Relaxed crystal structures

Gd3In5O12 (Ia-3d), relaxed in r2SCAN:
{"group": "Ia-3d", "cell": {"a": 13.089}, "sites": [["Gd", "24c", 0.125, 0, 0.25], ["In", "16a", 0, 0, 0], ["In", "24d", 0.375, 0, 0.25], ["O", "96h", 0.0216, 0.0628, 0.6519]]}

Gd2ZrO5 (Cmcm), relaxed in r2SCAN:
{"group": "Cmcm", "cell": {"a": 4.135, "b": 11.406, "c": 10.972}, "sites": [["Gd", "8f", 0, 0.1397, 0.0674], ["Zr", "4c", 0, 0.8252, 0.25], ["O", "4c", 0, 0.2671, 0.25], ["O", "8f", 0, 0.049, 0.6193], ["O", "8f", 0, 0.2884, 0.5883]]}

Gd2ZrO5 (C2/c), relaxed in r2SCAN:
{"group": "C2/c", "cell": {"a": 11.603, "b": 5.446, "c": 7.595, "beta": 110.47}, "sites": [["Gd", "8f", 0.3289, 0.033, 0.1724], ["Zr", "4a", 0, 0, 0], ["O", "4e", 0, 0.8243, 0.25], ["O", "8f", 0.1551, 0.2408, 0.1102], ["O", "8f", 0.1336, 0.7437, 0.0215]]}

Gd2O3 (Ia-3), relaxed in r2SCAN:
{"group": "Ia-3", "cell": {"a": 10.801}, "sites": [["Gd", "24d", 0.9686, 0, 0.25], ["Gd", "8b", 0.25, 0.25, 0.25], ["O", "48e", 0.3908, 0.1507, 0.3793]]}

Gd2O3 (R-3), relaxed in r2SCAN:
{"group": "R-3", "cell": {"a": 9.765, "c": 11.483}, "sites": [["Gd", "18f", 0.0382, 0.2654, 0.2102], ["Gd", "3a", 0, 0, 0], ["Gd", "3b", 0, 0, 0.5], ["O", "18f", 0.028, 0.1875, 0.8693], ["O", "18f", 0.0262, 0.2193, 0.4034]]}
